Relaxed surfaces of Mo2Mg3F12 (P-421m)

Miller indices refer to the conventional cell with roughly a = 4.8 Å, c = 18.7 Å. A slab's termination, or an adsorbate's site, needn't be the most stable one. Unless it was free, the lattice is the bulk crystal's, which may come from another functional.

A (110) slab with CO added as an adsorbate (1 C, 72 F, 18 Mg, 12 Mo and 1 O atoms), relaxed in r2SCAN with the first 68 atoms held:
104
Lattice="6.6747 0 0 0 18.9775 0 0 0 25.3215" pbc="T T F"
F 5.006 0.812 6.004
F 5.006 4.197 6.03
F 1.669 10.228 6.814
F 1.669 13.232 6.795
F 1.669 16.477 6.752
F 1.669 7.175 6.887
Mo 5.006 0.814 7.913
Mo 5.006 4.057 7.942
F 3.721 2.449 7.974
F 6.292 2.449 7.974
F 3.689 5.772 8
F 6.323 5.772 8
Mg 1.669 8.738 7.967
F 3.753 8.741 8.02
F 6.259 8.741 8.02
Mg 1.669 11.697 7.98
F 3.751 11.756 8.004
F 6.261 11.756 8.004
F 3.689 14.669 7.995
F 6.323 14.669 7.995
Mo 1.669 14.831 8.006
Mo 1.669 18.101 8.03
F 3.674 18.201 7.963
F 6.338 18.201 7.963
Mg 1.669 5.795 8.157
Mg 5.006 7.224 8.213
Mg 5.006 10.256 8.204
Mg 5.006 13.323 8.164
F 1.669 0.692 9.343
F 1.669 16.539 9.259
F 1.669 4.31 9.365
F 1.669 7.302 9.444
F 1.669 10.248 9.398
F 1.669 13.205 9.373
F 5.006 0.694 10.038
F 5.006 4.308 10.017
F 5.006 7.207 10.138
F 5.006 10.239 10.129
F 5.006 13.237 10.116
F 5.006 16.524 10.14
Mo 1.669 0.827 11.411
F 0.419 2.481 11.411
F 2.918 2.481 11.411
Mo 1.669 4.105 11.411
Mg 5.006 5.576 11.411
F 0.368 5.769 11.411
F 2.97 5.769 11.411
Mg 1.669 7.313 11.411
Mg 5.006 8.707 11.411
F 0.334 8.783 11.411
F 3.003 8.783 11.411
Mg 1.669 10.291 11.411
Mg 5.006 11.737 11.411
F 0.343 11.788 11.411
F 2.994 11.788 11.411
Mg 1.669 13.343 11.411
F 0.341 14.734 11.411
F 2.996 14.734 11.411
Mo 5.006 14.934 11.411
F 0.375 18.231 11.411
F 2.963 18.231 11.411
Mo 5.006 18.192 11.411
F 5.006 7.207 12.684
F 5.006 10.239 12.692
F 5.006 13.237 12.706
F 5.006 16.524 12.681
F 5.006 0.694 12.784
F 5.006 4.308 12.804
F 1.665 7.309 13.377
F 1.667 10.262 13.422
F 1.664 13.24 13.443
F 1.666 0.648 13.469
F 1.665 4.313 13.461
F 1.65 16.626 13.604
Mg 5.005 7.227 14.608
Mg 5.005 10.272 14.617
Mg 1.665 5.806 14.661
Mg 5.003 13.351 14.656
F 3.72 2.417 14.827
F 3.691 5.761 14.825
F 6.314 5.758 14.834
F 3.753 8.748 14.802
F 6.256 8.748 14.805
Mg 1.667 11.734 14.838
F 3.751 11.774 14.814
F 6.258 11.775 14.818
F 3.687 14.705 14.799
F 6.32 14.698 14.826
Mo 1.666 14.89 14.795
F 3.681 18.139 14.829
Mo 4.989 0.764 14.893
F 6.268 2.407 14.852
Mo 5 4.036 14.873
Mg 1.667 8.759 14.854
Mo 1.667 18.189 14.936
F 6.325 18.165 14.866
F 1.666 7.187 15.929
F 1.667 10.254 16.001
F 1.678 13.277 16.007
F 1.671 16.503 16.111
C 1.683 0.618 16.492
F 4.952 0.725 16.804
F 4.988 4.13 16.788
O 1.684 1.355 17.348

A (110) slab (72 F, 18 Mg and 12 Mo atoms), relaxed in r2SCAN with the first 68 atoms held:
102
Lattice="6.6747 0 0 0 18.9775 0 0 0 25.3215" pbc="T T F"
F 5.006 0.812 6.004
F 5.006 4.197 6.03
F 1.669 10.228 6.814
F 1.669 13.232 6.795
F 1.669 16.477 6.752
F 1.669 7.175 6.887
Mo 5.006 0.814 7.913
Mo 5.006 4.057 7.942
F 3.721 2.449 7.974
F 6.292 2.449 7.974
F 3.689 5.772 8
F 6.323 5.772 8
Mg 1.669 8.738 7.967
F 3.753 8.741 8.02
F 6.259 8.741 8.02
Mg 1.669 11.697 7.98
F 3.751 11.756 8.004
F 6.261 11.756 8.004
F 3.689 14.669 7.995
F 6.323 14.669 7.995
Mo 1.669 14.831 8.006
Mo 1.669 18.101 8.03
F 3.674 18.201 7.963
F 6.338 18.201 7.963
Mg 1.669 5.795 8.157
Mg 5.006 7.224 8.213
Mg 5.006 10.256 8.204
Mg 5.006 13.323 8.164
F 1.669 0.692 9.343
F 1.669 16.539 9.259
F 1.669 4.31 9.365
F 1.669 7.302 9.444
F 1.669 10.248 9.398
F 1.669 13.205 9.373
F 5.006 0.694 10.038
F 5.006 4.308 10.017
F 5.006 7.207 10.138
F 5.006 10.239 10.129
F 5.006 13.237 10.116
F 5.006 16.524 10.14
Mo 1.669 0.827 11.411
F 0.419 2.481 11.411
F 2.918 2.481 11.411
Mo 1.669 4.105 11.411
Mg 5.006 5.576 11.411
F 0.368 5.769 11.411
F 2.97 5.769 11.411
Mg 1.669 7.313 11.411
Mg 5.006 8.707 11.411
F 0.334 8.783 11.411
F 3.003 8.783 11.411
Mg 1.669 10.291 11.411
Mg 5.006 11.737 11.411
F 0.343 11.788 11.411
F 2.994 11.788 11.411
Mg 1.669 13.343 11.411
F 0.341 14.734 11.411
F 2.996 14.734 11.411
Mo 5.006 14.934 11.411
F 0.375 18.231 11.411
F 2.963 18.231 11.411
Mo 5.006 18.192 11.411
F 5.006 7.207 12.684
F 5.006 10.239 12.692
F 5.006 13.237 12.706
F 5.006 16.524 12.681
F 5.006 0.694 12.784
F 5.006 4.308 12.804
F 1.665 7.305 13.378
F 1.666 10.252 13.423
F 1.665 13.209 13.445
F 1.663 0.69 13.476
F 1.664 4.311 13.458
F 1.656 16.551 13.555
Mg 5.004 7.224 14.607
Mg 5.004 10.26 14.617
Mg 1.663 5.796 14.666
Mg 5.001 13.33 14.657
F 3.707 2.444 14.834
F 3.685 5.771 14.82
F 6.316 5.766 14.83
F 3.75 8.744 14.8
F 6.255 8.744 14.805
Mg 1.664 11.703 14.839
F 3.749 11.762 14.817
F 6.259 11.763 14.817
F 3.684 14.679 14.81
F 6.319 14.677 14.823
Mo 1.664 14.839 14.805
Mo 1.664 18.102 14.793
F 3.672 18.172 14.825
Mo 4.984 0.801 14.908
F 6.273 2.434 14.863
Mo 4.996 4.049 14.878
Mg 1.669 8.742 14.855
F 6.334 18.203 14.874
F 1.665 7.178 15.934
F 1.667 10.234 16.006
F 1.67 13.243 16.019
F 1.666 16.478 16.068
F 4.941 0.782 16.817
F 4.983 4.171 16.791
